Relaxed structures: amorphous Hf57Al26La17 oxynitride with 29% N

A learned potential made each cell by melting and quenching, and DFT then relaxed it at 0 K.

A cell of the glass, with its volume free (Al10Hf21La7N17O42), relaxed in r2SCAN+rVV10:
97
Lattice="10.8445 0 0 0 10.8445 0 0 0 10.8445" pbc="T T T"
Hf 3.729 10.215 0.233
O 10.724 1.286 0.419
N 4.933 3.205 0.368
N 8.777 7.88 0.404
O 7.685 1.494 0.498
O 2.139 3.259 0.533
Hf 9.736 6.037 0.496
O 1.641 9.679 0.525
Hf 9.27 2.739 0.829
Al 3.549 4.263 1.014
O 6.24 8.733 1.221
N 3.535 8.312 1.291
Hf 5.811 1.612 1.372
N 8.348 4.546 1.457
O 6.044 6.078 1.847
O 4.078 0.558 1.882
Al 5.084 7.596 1.969
La 1.599 2.075 2.549
O 10.022 6.354 2.475
Hf 1.704 8.878 2.453
La 8.335 8.298 2.739
O 6.289 3.088 2.833
O 3.472 4.388 2.829
Al 6.957 4.779 2.803
O 9.557 2.514 2.855
O 10.517 8.845 3.007
O 6.448 0.62 3.112
O 0.962 0.08 3.4
Hf 9.98 4.625 3.398
O 2.117 7.071 3.386
N 1.009 4.005 3.736
Hf 4.699 10.565 3.706
O 8.742 0.006 3.847
Al 2.18 5.365 3.753
O 5.207 7.97 3.764
N 2.955 9.512 3.954
Hf 7.921 1.838 4.097
Al 10.323 10.229 4.102
Hf 4.692 3.432 4.241
O 8.12 4.312 4.254
O 5.748 5.189 4.261
N 3.786 1.467 4.366
O 7.714 7.024 4.792
Al 5.979 6.794 4.902
Hf 3.318 7.786 5.101
O 10.182 5.558 5.289
Hf 1.893 10.706 5.377
O 6.214 2.571 5.461
Al 8.448 5.571 5.526
O 2.51 5.849 5.525
O 0.818 1.641 5.737
O 5.345 10.37 5.689
N 10.79 9.991 5.861
O 8.643 1.942 5.964
O 3.818 3.653 6.04
Hf 4.691 1.304 6.309
La 1.112 3.752 6.39
N 4.926 7.001 6.383
N 2.474 8.904 6.539
Hf 10.093 0.861 6.921
O 2.993 0.622 7.048
La 0.377 7.371 6.962
N 7.893 5.184 7.169
Hf 6.911 3.384 7.342
Hf 3.953 5.347 7.296
La 5.592 8.918 7.769
O 9.233 7.897 8.047
N 5.766 1.544 8.063
O 10.508 2.63 8.076
O 0.116 5.198 8.15
Hf 2.303 9.976 8.326
O 8.854 0.299 8.423
N 5.306 4.218 8.378
O 2.548 6.279 8.387
Al 8.144 6.588 8.362
O 0.602 0.299 8.555
N 2.433 3.332 8.648
Al 9.619 4.099 8.832
O 1.08 8.5 8.945
O 8.018 2.989 9.05
O 6.657 7.21 9.253
N 3.853 9.057 9.344
Hf 7.227 0.924 9.388
Hf 4.233 2.475 9.371
O 8.667 5.501 9.63
O 7.125 9.752 9.551
Hf 0.979 1.986 9.7
Hf 1.598 4.879 9.767
O 2.796 0.855 9.873
La 10.065 9.511 9.876
Hf 2.625 7.529 10.366
O 5.354 0.641 10.48
N 10.578 3.881 10.479
La 6.35 5.056 10.469
Al 7.14 8.369 10.592
N 3.404 5.691 10.785
O 0.778 6.627 10.811

A cell of the glass, with its volume free (Al10Hf23La6N18O43), relaxed in r2SCAN+rVV10:
100
Lattice="11.0377 0 0 0 11.0377 0 0 0 11.0377" pbc="T T T"
O 2.42 1.474 0.007
O 10.044 8.936 0.095
O 5.799 9.368 0.1
Hf 6.84 0.103 0.233
O 2.531 8.931 0.176
O 11.005 0.137 0.342
O 9.065 4.47 0.56
La 10.209 6.436 0.551
N 4.202 6.889 0.727
O 7.724 7.026 0.661
Al 4.199 5.043 1.003
Hf 0.517 1.895 1.1
N 5.508 3.667 1.18
O 2.839 3.82 1.245
Hf 7.536 3.425 1.298
Hf 4.323 8.945 1.329
Hf 4.002 1.754 1.406
O 7.269 1.491 1.76
O 7.884 10.007 1.801
Hf 10.066 10.072 1.946
N 4.122 10.846 2.106
Hf 7.571 8.055 2.299
O 10.097 1.16 2.383
O 0.307 3.812 2.384
O 9.686 7.935 2.475
O 0.833 9.911 2.734
N 2.011 1.634 2.756
Al 2.025 3.498 2.774
O 7.273 4.79 2.824
O 5.615 8.287 2.81
O 4.129 5.398 2.895
O 4.858 2.167 3.395
Hf 2.592 10.743 3.441
Hf 5.478 4.092 3.539
O 2.982 8.565 3.531
La 7.348 0.559 3.867
O 0.476 6.475 3.866
Al 0.117 4.65 3.999
Hf 4.411 7.137 3.991
Al 9.76 7.083 4.094
O 9.346 10.317 4.088
O 9.466 5.232 4.224
O 1.891 4.227 4.324
N 7.899 7.373 4.324
Al 7.694 5.488 4.472
La 10.901 1.103 4.579
O 5.838 5.865 4.827
Hf 1.37 8.045 4.834
O 7.054 3.616 4.988
Al 4.495 1.881 5.134
O 3.642 0.31 5.153
O 2.959 6.397 5.216
O 8.76 1.653 5.343
O 10.864 3.391 5.303
O 1.26 10.166 5.306
O 10.329 8.187 5.379
N 4.311 3.654 5.586
Al 9.055 9.477 5.648
O 5.956 1.082 5.74
Al 2.785 4.672 5.739
N 4.792 8.242 5.885
N 7.169 9.673 5.945
Hf 9.036 3.564 6.027
Hf 6.822 7.553 6.205
Hf 5.155 10.256 6.239
N 7.909 5.443 6.46
Hf 5.993 4.376 6.689
N 1.67 7.945 6.856
Hf 3.578 7.145 7.178
Hf 0.734 9.782 7.321
N 9.686 10.238 7.261
O 2.25 5.219 7.411
O 5.362 6.11 7.486
La 7.744 0.947 7.607
N 9.166 2.772 7.833
O 6.194 2.868 7.933
O 4.866 10.705 8.101
Al 8.372 5.961 8.157
N 7.809 7.736 8.192
Hf 0.66 6.63 8.396
O 3.722 2.449 8.733
N 1.739 10.752 8.796
N 10.025 5.543 8.864
N 0.037 8.527 8.882
Hf 9.085 9.138 8.952
O 3.75 7.669 9.067
Hf 3.569 0.625 9.349
O 7.34 4.969 9.291
Hf 9.261 3.689 9.626
La 2.109 3.854 9.661
O 7.991 10.702 9.716
Hf 5.602 3.127 9.832
La 6.003 6.9 9.963
O 4.34 4.712 10.138
N 1.419 6.243 10.22
O 7.577 2.539 10.402
Hf 0.906 9.732 10.372
O -0.001 2.992 10.49
Al 2.883 7.256 10.554
N 5.144 1.199 10.701

A cell of the glass, with its volume free (Al10Hf22La7N17O44), relaxed in r2SCAN+rVV10:
100
Lattice="11.0139 0 0 0 11.0139 0 0 0 11.0139" pbc="T T T"
N 6.83 5.64 0.104
Al 1.147 4.744 0.197
La 9.136 2.434 0.342
Al 3.322 0.457 0.573
La 7.209 9.821 0.806
N 3.884 6.358 1.023
Al 3.82 3.257 1.071
O 1.693 0.134 1.152
O 4.546 10.317 1.161
O 0.635 6.066 1.275
O 2.262 4.048 1.364
O 9.355 4.448 1.492
Hf 4.277 8.358 1.632
O 3.868 1.641 1.748
Hf 0.15 8.118 1.769
O 10.621 10.031 1.789
Hf 5.969 5.741 1.89
N 9.167 7.392 1.864
O 5.19 3.824 1.972
N 6.189 7.853 2.207
O 6.914 0.577 2.281
N 2.254 8.1 2.33
O 9.74 1.419 2.534
Hf 2.385 6 2.56
Hf 0.522 0.686 2.865
Hf 9.733 5.598 3.015
Hf 4.852 0.215 3.133
Al 7.793 7.586 3.107
N 7.505 5.751 3.46
O 4.427 5.536 3.576
O 4.471 9.254 3.617
Al 4.901 3.776 3.743
O 0.009 7.377 3.681
Hf 7.903 1.499 3.81
O 0.511 4.802 3.798
O 3.055 0.382 4.075
O 1.164 2.112 4.297
N 6.444 3.043 4.34
O 9.217 3.157 4.4
O 0.393 10.415 4.362
La 2.276 9.077 4.507
O 2.396 6.519 4.606
N 6.081 0.485 4.749
O 7.632 8.413 4.698
N 3.678 3.301 4.991
La 5.38 7.269 4.951
O 8.809 0.144 5.067
Hf 7.778 4.479 5.135
Al 2.788 1.711 5.236
Hf 11.004 3.442 5.31
Al 2.965 4.964 5.508
N 9.564 5.639 5.505
Hf 0.388 6.553 5.465
Hf 7.104 10.128 5.795
Hf 5.689 2.083 6.241
Hf 10.467 10.413 6.186
O 0.139 1.26 6.445
N 1.339 4.842 6.39
O 6.722 5.736 6.436
O 4.105 5.892 6.428
N 0.448 8.479 6.421
O 7.594 2.962 6.603
O 5.747 8.856 6.682
N 3.706 1.182 6.881
La 8.453 7.177 7.225
O 8.713 9.66 7.214
O 6.636 0.446 7.372
O 10.284 3.535 7.429
Al 5.308 5.182 7.432
N 5.242 3.406 7.921
Al 8.603 3.22 7.973
Hf 0.655 4.78 8.315
O 10.654 6.618 8.406
Hf 0.063 1.581 8.479
O 1.683 2.942 8.531
Hf 0.748 8.447 8.524
La 4.669 10.029 8.463
Hf 3.562 2.322 8.62
N 0.119 10.441 8.576
N 9.052 1.686 8.795
Hf 8.145 10.926 8.776
O 8.019 4.567 8.919
O 2.707 8.285 8.852
N 5.17 6.031 9.015
O 7.797 7.748 9.449
O 1.987 5.483 9.778
O 6.496 10.472 9.788
O 3.489 0.67 9.856
Hf 6.166 4.008 9.896
Hf 3.569 6.734 9.975
Al 6.305 7.042 10.025
O 10.799 4.216 10.216
O 4.197 3.364 10.395
O 0.199 1.472 10.515
O 5.034 8.256 10.531
O 0.293 8.448 10.636
O 7.002 2.493 10.712
La 9.187 6.079 10.704
O 9.035 10.669 10.663
Hf 0.031 10.533 10.826

A cell of the glass, with its volume free (Al10Hf23La6N18O43), relaxed in r2SCAN+rVV10:
100
Lattice="10.9178 0 0 0 10.9178 0 0 0 10.9178" pbc="T T T"
La 1.31 10.518 0.027
O 10.015 0.597 0.056
O 1.974 4.359 0.224
La 5.572 9.23 0.192
La 4.655 5.332 0.549
O 5.352 0.674 0.629
N 7.522 2.582 0.699
Hf 8.169 4.468 0.679
O 2.174 7.822 0.909
La 9.273 8.251 1.198
N 2.944 2 1.329
O 10.871 2.643 1.331
N 10.583 5.857 1.534
O 7.277 9.299 1.807
O 5.039 7.228 1.955
Hf 1.727 3.361 2.132
O 6.478 4.89 2.077
O 4.255 9.777 2.218
Hf 1.3 6.789 2.397
O 0.245 8.744 2.424
Hf 4.164 0.85 2.556
O 8.69 3.883 2.634
O 2.689 5.145 2.651
Al 9.909 2.588 2.76
Hf 6.996 2.52 2.86
O 1.983 0.132 3.097
O 4.989 3.011 3.147
Al 4.199 8.285 3.127
Hf 6.47 6.438 3.327
N 6.215 0.736 3.417
O 8.935 1.39 3.448
N 8.364 6.972 3.372
O 0.129 3.625 3.618
Hf 9.689 5.457 3.579
Al 1.231 9.533 3.62
O 2.515 8.178 3.731
Hf 7.017 9.835 3.714
O 2.446 2.765 4.04
O 5.664 8.334 4.25
N 0.42 6.451 4.295
Hf 3.831 4.204 4.376
O 4.151 6.268 4.532
O 8.804 9.66 4.488
O 4.019 0.692 4.695
O 7.185 2.731 5.015
Hf 2.036 0.895 5.062
O 6.497 5.5 5.117
N 0.798 10.043 5.327
Hf 5.673 1.428 5.536
Hf 2.085 6.891 5.488
Hf 0.479 4.027 5.644
N 9.345 4.607 5.592
La 9.392 0.662 5.71
O 2.328 4.922 5.756
La 9.403 7.849 5.812
O 4.698 3.299 5.931
Al 7.545 4.259 5.868
N 0.555 2.038 6.02
O 6.72 10.676 6.009
Hf 5.197 7.021 6.155
N 3.434 8.054 6.671
N 0.644 7.48 6.95
O 6.994 7.784 6.853
O 2.711 0.361 6.999
Hf 1.497 9.397 7.231
O 8.932 9.77 7.39
O 5.339 1.49 7.723
N 7.229 4.071 7.725
O 0.275 4.515 7.666
N 5.195 5.898 7.839
Hf 4.94 3.783 7.933
Hf 6.868 9.647 7.872
Hf 1.111 1.714 8.026
Al 0.048 6.252 8.136
Al 4.068 0.313 8.198
O 2.909 3.028 8.2
Hf 9.263 3.839 8.168
O 9.181 6.234 8.189
N 0.556 10.713 8.444
N 9.731 1.883 8.47
Al 3.9 8.154 8.466
Hf 7.148 6.354 8.581
N 4.933 9.654 8.581
O 2.278 8.768 9.137
Hf 9.547 10.65 9.185
O 7.396 0.1 9.389
O 7.161 8.228 9.458
O 3.15 0.675 9.652
O 0.837 6.326 9.718
O 3.92 7.065 9.929
O 1.025 2.147 9.998
N 4.995 3.325 9.993
N 9.741 4.121 10.229
Al 2.174 7.375 10.186
Hf 6.349 1.712 10.254
Hf 3.031 2.612 10.272
O 10.295 9.084 10.301
Al 10.253 2.292 10.523
O 7.011 5.701 10.506
Al 0.302 5.059 10.871

A cell of the glass, with its volume free (Al11Hf22La7N18O44), relaxed in r2SCAN+rVV10:
102
Lattice="10.9335 0 0 0 10.9335 0 0 0 10.9335" pbc="T T T"
La 8.598 2.238 0.034
N 10.136 8.201 0.113
Al 2.479 9.525 0.07
Al 5.278 9.419 0.165
Al 8.218 8.01 0.454
O 5.56 0.157 0.634
Hf 3.127 4.414 0.697
O 8.072 6.276 0.93
O 6.645 8.715 1.006
O 1.174 10.199 1.016
O 3.762 8.775 1.053
Hf 5.112 1.929 1.564
O 10.516 5.369 1.705
Hf 0.925 1.423 1.752
O 1.697 3.444 1.812
N 9.891 0.136 1.923
O 2.998 1.061 1.89
N 7.191 2.185 1.919
La 5.898 5.812 1.927
O 2.979 5.946 2.3
O 8.831 8.428 2.274
La 7.456 10.583 2.337
N 4.544 3.807 2.361
N 10.161 2.71 2.734
Al 0.342 4.135 2.712
Hf 10.899 9.262 2.687
Hf 9.203 6.538 2.891
Hf 3.254 8.015 3.042
Al 8.348 3.078 3.058
N 0.231 7.292 3.133
O 7.844 4.804 3.243
O 5.152 7.325 3.419
Al 3.108 4.489 3.538
O 5.154 1.335 3.559
N 1.9 9.479 3.741
O 4.477 9.679 3.673
Hf 3.254 0.443 3.855
O 1.134 1.109 3.865
O 1.352 4.672 4.139
Hf 10.095 0.997 4.26
Al 4.961 3.009 4.307
O 3.205 2.746 4.406
O 7.657 7.638 4.39
N 10.09 9.841 4.498
O 8.472 2.248 4.681
Hf 5.868 8.745 4.742
O 7.21 10.313 4.689
O 4.456 4.895 4.795
Hf 0.778 6.589 4.839
O 2.813 7.057 4.951
N 9.68 6.021 5.055
La 7.046 5.544 5.404
O 6.104 3.085 5.698
Hf 9.161 8.378 5.671
Hf 1.158 9.993 5.673
N 2.936 0.328 5.938
O 5.513 7.282 6.119
La 1.756 2.491 6.215
Al 7.791 2.705 6.225
N 10.791 0.775 6.275
N 0.156 8.037 6.348
Hf 3.889 6.138 6.393
Al 7.079 10.712 6.397
N 5.627 9.717 6.765
N 8.169 4.254 7.134
Hf 9.805 5.486 7.063
O 8.094 7.017 7.135
O 8.399 9.699 7.094
O 7.634 1.236 7.162
O 3.414 4.31 7.346
O 2.217 9.323 7.39
N 0.516 4.316 7.457
Hf 3.873 10.421 7.62
Hf 9.574 0.372 7.913
N 2.541 6.75 7.891
Hf 6.401 8.106 8.031
La 5.438 3.288 8.233
Al 2.012 5.042 8.254
O 5.357 6.211 8.297
Hf 0.856 8.159 8.306
O 4.481 1.267 8.403
O 9.695 2.197 8.634
O 1.966 2.257 8.691
O 10.448 6.599 8.788
O 0.002 10.024 8.81
Hf 0.3 3.198 9.33
N 4.854 8.775 9.36
La 7.773 5.523 9.503
Hf 3.775 7.07 9.572
Al 3.204 1.493 9.652
O 7.557 7.859 9.662
O 2.918 10.729 9.83
O 8.699 0.075 9.987
O 6.807 3.544 10.001
N 1.704 4.972 10.134
O 9.829 4.487 10.234
O 1.937 8.017 10.184
O 3.92 2.707 10.733
O 0.253 1.733 10.819
Hf 0 6.168 10.785
Hf 10.331 10.189 10.783
O 4.528 5.748 10.904

A cell of the glass, with its volume free (Al10Hf23La6N18O43), relaxed in r2SCAN+rVV10:
100
Lattice="10.8399 0 0 0 10.8399 0 0 0 10.8399" pbc="T T T"
N 5.295 0.406 0.053
Hf 2.024 5.002 0.348
N 3.412 3.298 0.452
O 1.268 6.967 0.634
Al 1.945 0.366 0.779
Hf 7.124 1.892 0.768
O 0.037 4.573 0.808
O 5.58 5.158 0.823
O 0.388 1.134 0.999
O 1.709 9.424 0.984
Al 7.309 5.183 1.215
Hf 7.611 8.273 1.316
O 8.84 1.038 1.41
O 4.225 8.051 1.467
Hf 4.701 9.995 1.577
O 7.809 3.661 1.969
O 9.482 8.229 1.968
N 6.668 9.844 2.048
N 3.219 0.735 2.11
N 2.941 5.617 2.085
Hf 2.245 7.765 2.226
La 10.232 2.955 2.309
Hf 3.796 2.794 2.386
N 7.072 6.609 2.379
Hf 4.905 6.169 2.508
O 5.931 1.787 2.593
La 10.374 10.177 2.653
O 2.094 3.033 3.46
O 5.106 4.282 3.519
La 9.332 6.741 3.727
O 0.919 7.185 3.652
O 1.747 9.629 3.732
O 4.551 9.908 3.72
Hf 6.576 0.069 3.775
Al 3.03 10.818 3.814
O 8.509 0.33 3.932
O 3.821 7.284 3.926
O 10.381 4.631 4.036
O 0.067 1.441 4.42
La 2.102 5.242 4.403
Hf 6.674 3.385 4.637
O 9.637 8.786 4.933
Al 4.721 8.377 5.003
Al 9.346 1.201 5.143
O 7.781 5.271 5.126
O 3.243 1.04 5.207
N 6.495 9.184 5.254
N 5.961 1.392 5.403
O 8.607 2.756 5.427
Hf 1.647 2.184 5.553
La 1.158 8.412 5.799
N 3.074 3.746 5.935
Hf 9.645 4.517 5.977
O 4.948 7.039 6.244
O 3.661 9.342 6.17
O 10.37 6.417 6.288
O 0.578 3.794 6.436
Hf 8.235 9.117 6.369
N 6.072 3.859 6.504
Hf 5.412 10.54 6.548
O 9.227 0.243 6.568
Hf 4.505 2.557 6.663
Hf 6.458 5.904 6.71
O 2.372 6.309 6.865
O 1.186 10.587 6.862
N 7.956 7.263 7.524
O 2.001 2.046 7.578
Hf 2.227 4.416 7.748
O 10.122 8.892 7.741
O 7.111 10.344 7.655
Al 10.484 10.648 7.736
Al 9.766 7.136 7.783
N 4.618 0.869 8.035
O 9.05 4.318 7.958
Hf 2.816 10.375 8.14
La 7.974 2.137 8.209
Hf 3.711 7.259 8.159
O 3.973 3.445 8.485
O 4.696 9.126 8.507
N 5.713 6.099 8.661
N 2.08 8.563 8.727
N 10.283 1.15 8.936
Al 1.064 1.935 9.085
O 0.924 3.748 9.339
O 10.446 6.617 9.31
Al 7.248 6.904 9.286
N 3.057 5.711 9.479
Hf 6.295 10.061 9.51
N 2.339 0.724 9.847
Hf 4.168 1.783 9.918
Hf 9.783 4.6 9.892
Hf 4.884 4.707 9.852
O 7.812 0.594 10.025
O 6.088 2.914 10.032
Hf 0.637 8.332 10.165
N 7.014 8.382 10.247
O 8.772 2.994 10.424
O 8.084 5.731 10.5
Al 9.661 0.605 10.622
O 10.129 9.722 10.647
